Relaxed point defects in Ca3BiBr3 (Pm-3m)

Each is one defect in a periodic cell, named by the atoms that it adds and removes. Nearby atoms may have rearranged, and its site needn't be the most stable one. Unless it was free, the lattice is the bulk crystal's, which may come from another functional.

One interstitial H atom (Bi8Br24Ca24H, charge +1), relaxed in r2SCAN+rVV10:
57
Lattice="12.2211 0 0 0 12.2211 0 0 0 12.2211" pbc="T T T"
Br 3.063 0.005 0.005
Ca 3.019 3.022 0.017
Br 0.005 3.067 0.002
Ca 9.139 3.055 0.015
Ca 3.056 9.139 0.018
Ca 9.167 9.167 0.01
Bi 3.063 3.064 3.009
Ca 6.126 3.054 3.024
Ca 3.055 6.128 3.027
Br 6.103 6.103 3.045
Br 0.016 0.016 3.073
Ca 3.06 0.002 3.088
Br 6.105 0.011 3.062
Ca 9.171 -0.001 3.06
Ca 0.002 3.06 3.089
Bi 9.174 3.06 3.063
Br 0.012 6.106 3.061
Ca 9.167 6.121 3.056
Ca -0.001 9.171 3.06
Bi 3.059 9.176 3.066
Ca 6.119 9.167 3.056
Bi 9.169 9.169 3.059
Ca 3.139 3.142 5.983
Br 9.182 0.016 6.126
Br 6.115 3.066 6.112
Ca 9.201 3.06 6.111
Br 3.063 6.116 6.115
Br 9.174 6.106 6.122
Br 0.016 9.184 6.127
Ca 3.06 9.2 6.111
Br 6.105 9.172 6.122
Ca 9.171 9.171 6.109
Br 3.06 0.101 6.211
Br 0.092 3.06 6.201
Bi 2.958 2.955 9.065
Ca 6.124 3.016 9.127
Ca 3.013 6.126 9.129
Br 6.062 6.063 9.121
Br 6.115 0.002 9.176
Ca 9.2 0.001 9.17
Br 0.093 0.091 9.17
Bi 9.121 3.063 9.172
Ca 12.098 3.134 9.244
Br 0.004 6.113 9.177
Ca 9.135 6.126 9.165
Bi 3.063 9.119 9.174
Ca 6.126 9.132 9.165
Ca 0.001 9.201 9.171
Bi 9.174 9.174 9.17
Ca 3.139 12.095 9.252
H 3.99 4.032 10.139
Br 9.175 0.011 12.216
Br 6.064 3.011 12.173
Br 3.032 6.07 12.18
Br 9.155 6.103 12.213
Br 0.012 9.172 12.216
Br 6.103 9.156 12.213

One interstitial H atom (Bi8Br24Ca24H, charge -1), loosely relaxed in r2SCAN+rVV10:
57
Lattice="12.2211 0 0 0 12.2211 0 0 0 12.2211" pbc="T T T"
Ca 9.509 9.491 0.114
H 10.844 10.823 1.388
Ca 12.1 9.489 2.709
Ca 9.52 12.095 2.702
Ca 3.157 0.034 3.05
Br 6.114 0.006 3.001
Ca 6.148 3.033 3.017
Bi 9.196 2.974 3.017
Bi 3.092 3.093 3.026
Ca 0.031 3.155 3.05
Br 0.007 6.116 3.001
Ca 3.037 6.147 3.021
Br 6.086 6.085 3.018
Ca 9.18 6.07 3.032
Bi 2.976 9.199 3.022
Ca 6.074 9.184 3.023
Bi 9.063 9.057 3.153
Br 0.182 0.174 3.445
Br 3.129 0.038 6.113
Br 9.217 0.005 6.1
Ca 9.196 3.034 6.067
Br 0.034 3.134 6.111
Ca 3.079 3.085 6.081
Br 6.129 3.079 6.084
Br 3.072 6.134 6.086
Br 9.195 6.087 6.128
Br 0.008 9.213 6.098
Ca 3.041 9.205 6.07
Br 6.086 9.201 6.129
Ca 9.188 9.18 6.144
Ca 3.07 0.028 9.145
Br 6.103 0.039 9.088
Ca 9.166 0.031 9.059
Ca 0.023 3.071 9.142
Bi 3.08 3.081 9.135
Ca 6.134 3.086 9.134
Bi 9.19 3.092 9.125
Br 0.032 6.103 9.087
Ca 3.079 6.135 9.136
Br 6.128 6.134 9.142
Ca 0.028 9.162 9.06
Bi 3.09 9.194 9.125
Br 0.022 0.021 9.171
Ca 9.192 6.148 9.18
Ca 6.147 9.205 9.174
Bi 9.194 9.201 9.239
Br 8.778 0.174 12.036
Br 0.178 8.736 12.038
Br 3.041 0.021 12.193
Br 0.021 3.028 12.194
Ca 3.073 3.07 12.191
Br 6.104 3.126 12.179
Ca 9.166 3.153 12.185
Br 3.128 6.103 12.181
Br 9.209 6.114 12.208
Ca 3.156 9.161 12.186
Br 6.116 9.21 12.206
